Relaxed structures: Fm-3m CsF(100) on P42/mnm SnO2(100)

5 cells of CsF(100) on 6 of SnO2(100), with [031] along [010]; the film is strained by +2.2% and +1.0% in the plane and −0.4% along its normal. The learned potential PET-MAD placed the film on the substrate, for up to three pairs of terminations. DFT then relaxed up to 6 Å on each side of the interface, with the rest of the substrate held and the rest of the film rigid, and the same atoms of each slab alone.

The interface (35 Cs, 35 F, 96 O and 48 Sn atoms), relaxed in r2SCAN+rVV10:
214
Lattice="0 9.5039 0 -9.6145 0 0 0 0 53.76" pbc="T T F"
O -6.41 1.725 7.022
O -3.206 1.725 7.022
O -0.001 1.725 7.022
O -6.41 6.477 7.022
O -3.206 6.477 7.022
O -0.001 6.477 7.022
Sn -8.013 2.321 8.056
Sn -4.808 2.321 8.056
Sn -1.603 2.321 8.056
Sn -8.013 7.073 8.056
Sn -4.808 7.073 8.056
Sn -1.603 7.073 8.056
O -6.41 3.425 8.915
O -3.205 3.425 8.915
O 0 3.425 8.915
O -6.41 8.177 8.915
O -3.205 8.177 8.915
O 0 8.177 8.915
O -8.013 0.973 9.573
O -4.809 0.973 9.573
O -1.604 0.973 9.573
O -8.013 5.725 9.573
O -4.809 5.725 9.573
O -1.604 5.725 9.573
Sn -6.411 0.005 10.458
Sn -3.206 0.005 10.458
Sn -0.001 0.005 10.458
Sn -6.411 4.757 10.458
Sn -3.206 4.757 10.458
Sn -0.001 4.757 10.458
O -8.013 3.822 11.366
O -4.809 3.822 11.366
O -1.604 3.822 11.366
O -8.013 8.574 11.366
O -4.809 8.574 11.366
O -1.604 8.574 11.366
O -6.41 1.451 11.917
O -3.205 1.451 11.917
O 0 1.451 11.917
O -6.41 6.203 11.917
O -3.205 6.203 11.917
O 0 6.203 11.917
Sn -8.012 2.376 12.83
Sn -4.807 2.376 12.83
Sn -1.602 2.376 12.83
Sn -8.012 7.128 12.83
Sn -4.807 7.128 12.83
Sn -1.602 7.128 12.83
O -6.41 3.3 13.753
O -3.205 3.3 13.753
O 0 3.3 13.753
O -6.41 8.052 13.753
O -3.205 8.052 13.753
O 0 8.052 13.753
O -8.012 0.923 14.282
O -4.807 0.923 14.282
O -1.602 0.923 14.282
O -8.012 5.676 14.282
O -4.807 5.676 14.282
O -1.602 5.676 14.282
Sn -6.41 0 15.206
Sn -3.205 0 15.206
Sn 0 0 15.206
Sn -6.41 4.752 15.206
Sn -3.205 4.752 15.206
Sn 0 4.752 15.206
O -8.012 3.828 16.129
O -4.807 3.828 16.129
O -1.602 3.828 16.129
O -8.012 8.58 16.129
O -4.807 8.58 16.129
O -1.602 8.58 16.129
O -6.41 1.452 16.658
O -3.205 1.452 16.658
O 0 1.452 16.658
O -6.41 6.204 16.658
O -3.205 6.204 16.658
O 0 6.204 16.658
Sn -8.012 2.376 17.582
Sn -4.807 2.376 17.582
Sn -1.602 2.376 17.582
Sn -8.012 7.128 17.582
Sn -4.807 7.128 17.582
Sn -1.602 7.128 17.582
O -6.41 3.3 18.505
O -3.205 3.3 18.505
O 0 3.3 18.505
O -6.41 8.052 18.505
O -3.205 8.052 18.505
O 0 8.052 18.505
O -8.012 0.923 19.034
O -4.807 0.923 19.034
O -1.602 0.923 19.034
O -8.012 5.676 19.034
O -4.807 5.676 19.034
O -1.602 5.676 19.034
Sn -6.41 0 19.958
Sn -3.205 0 19.958
Sn 0 0 19.958
Sn -6.41 4.752 19.958
Sn -3.205 4.752 19.958
Sn 0 4.752 19.958
O -8.011 3.826 20.87
O -4.808 3.824 20.873
O -1.602 3.823 20.872
O -8.012 8.576 20.871
O -4.807 8.577 20.872
O -1.603 8.578 20.875
O -6.405 1.444 21.422
O -3.205 1.441 21.424
O 0 1.443 21.422
O -6.411 6.197 21.42
O -3.2 6.197 21.427
O -0.005 6.195 21.427
Sn -8.008 2.382 22.326
Sn -4.804 2.377 22.337
Sn -1.602 2.376 22.334
Sn -8.015 7.129 22.332
Sn -4.807 7.132 22.331
Sn -1.603 7.14 22.341
O -9.61 3.349 23.212
O -6.405 3.347 23.228
O -3.204 3.354 23.212
O -9.612 8.106 23.226
O -6.414 8.099 23.216
O -3.209 8.103 23.232
O -8.012 1.05 23.86
O -4.806 1.052 23.893
O -1.613 1.051 23.886
O -8.008 5.796 23.877
O -4.804 5.801 23.87
O -1.595 5.811 23.892
Sn -9.608 4.684 24.731
Sn -6.395 4.694 24.741
Sn -3.191 4.696 24.727
Sn -6.42 9.442 24.724
Sn -0.005 9.468 24.732
Sn -3.216 9.432 24.766
O -1.594 4.025 25.73
O -8.002 4.089 25.771
O -4.784 4.114 25.783
O -4.835 8.811 25.767
O -1.597 8.827 25.767
O -8.023 8.877 25.783
Cs -2.628 2.784 28.728
Cs -6.461 0.797 28.793
F -9.357 1.737 28.794
F -1.686 5.626 28.816
Cs -4.542 6.569 28.761
Cs -0.648 8.416 28.804
F -3.558 9.448 28.805
F -5.548 3.671 28.931
Cs -8.399 4.582 28.891
F -7.378 7.413 28.903
F -6.449 0.82 31.711
F -2.579 2.74 31.707
F -4.514 6.549 31.712
Cs -3.552 9.4 31.743
Cs -9.337 1.763 31.756
Cs -5.47 3.682 31.784
F -8.378 4.612 31.794
Cs -1.651 5.587 31.76
Cs -7.402 7.468 31.787
F -0.679 8.428 31.755
Cs -6.443 0.828 34.72
F -9.328 1.778 34.72
Cs -2.598 2.729 34.72
F -5.482 3.679 34.72
Cs -8.366 4.63 34.72
F -1.636 5.58 34.72
Cs -4.52 6.53 34.72
F -7.405 7.481 34.72
Cs -0.675 8.431 34.72
F -3.559 9.382 34.72
F -6.443 0.828 37.682
Cs -9.328 1.778 37.682
F -2.598 2.729 37.682
Cs -5.482 3.679 37.682
F -8.366 4.63 37.682
Cs -1.636 5.58 37.682
F -4.52 6.53 37.682
Cs -7.405 7.481 37.682
F -0.675 8.431 37.682
Cs -3.559 9.382 37.682
Cs -6.443 0.828 40.644
F -9.328 1.778 40.644
Cs -2.598 2.729 40.644
F -5.482 3.679 40.644
Cs -8.366 4.63 40.644
F -1.636 5.58 40.644
Cs -4.52 6.53 40.644
F -7.405 7.481 40.644
Cs -0.675 8.431 40.644
F -3.559 9.382 40.644
Cs -9.318 1.786 43.613
Cs -5.473 3.687 43.613
Cs -1.627 5.588 43.613
Cs -7.395 7.489 43.613
Cs -3.55 9.389 43.613
F -6.452 0.832 43.669
F -2.607 2.732 43.669
F -8.375 4.633 43.669
F -4.53 6.534 43.669
F -0.684 8.435 43.669
F -9.333 1.776 46.501
F -5.487 3.677 46.501
F -1.641 5.578 46.501
F -7.41 7.479 46.501
F -3.564 9.38 46.501
Cs -6.444 0.827 46.598
Cs -2.598 2.728 46.598
Cs -8.367 4.629 46.598
Cs -4.521 6.529 46.598
Cs -0.675 8.43 46.598

The strained slab of Fm-3m CsF(100) alone (35 Cs and 35 F atoms), relaxed in r2SCAN+rVV10:
70
Lattice="0 9.5039 0 -9.6145 0 0 0 0 32" pbc="T T F"
Cs -6.436 0.829 7.076
Cs -2.589 2.724 7.069
Cs -8.353 4.628 7.069
Cs -4.515 6.527 7.07
Cs -0.664 8.428 7.074
F -9.324 1.782 7.171
F -5.482 3.674 7.174
F -1.636 5.583 7.164
F -7.403 7.486 7.17
F -3.559 9.38 7.174
F -6.439 0.817 10.013
F -2.596 2.725 9.999
F -8.373 4.621 10.001
F -4.524 6.52 10.003
F -0.673 8.42 10.004
Cs -9.309 1.77 10.07
Cs -5.469 3.661 10.078
Cs -1.632 5.574 10.066
Cs -7.395 7.464 10.073
Cs -3.542 9.371 10.07
Cs -6.429 0.821 13.053
F -9.313 1.771 13.053
Cs -2.583 2.721 13.053
F -5.467 3.672 13.053
Cs -8.352 4.622 13.053
F -1.622 5.573 13.053
Cs -4.506 6.523 13.053
F -7.39 7.473 13.053
Cs -0.66 8.424 13.053
F -3.544 9.374 13.053
F -6.429 0.821 16.015
Cs -9.313 1.771 16.015
F -2.583 2.721 16.015
Cs -5.467 3.672 16.015
F -8.352 4.622 16.015
Cs -1.622 5.573 16.015
F -4.506 6.523 16.015
Cs -7.39 7.473 16.015
F -0.66 8.424 16.015
Cs -3.544 9.374 16.015
Cs -6.429 0.821 18.977
F -9.313 1.771 18.977
Cs -2.583 2.721 18.977
F -5.467 3.672 18.977
Cs -8.352 4.622 18.977
F -1.622 5.573 18.977
Cs -4.506 6.523 18.977
F -7.39 7.473 18.977
Cs -0.66 8.424 18.977
F -3.544 9.374 18.977
Cs -9.304 1.779 21.946
Cs -5.458 3.68 21.946
Cs -1.612 5.58 21.946
Cs -7.381 7.481 21.946
Cs -3.535 9.382 21.946
F -6.438 0.824 22.003
F -2.592 2.725 22.003
F -8.361 4.626 22.003
F -4.515 6.527 22.003
F -0.669 8.428 22.003
F -9.318 1.769 24.834
F -5.473 3.67 24.834
F -1.627 5.571 24.834
F -7.396 7.471 24.834
F -3.55 9.372 24.834
Cs -6.43 0.82 24.931
Cs -2.584 2.72 24.931
Cs -8.352 4.621 24.931
Cs -4.507 6.522 24.931
Cs -0.661 8.423 24.931
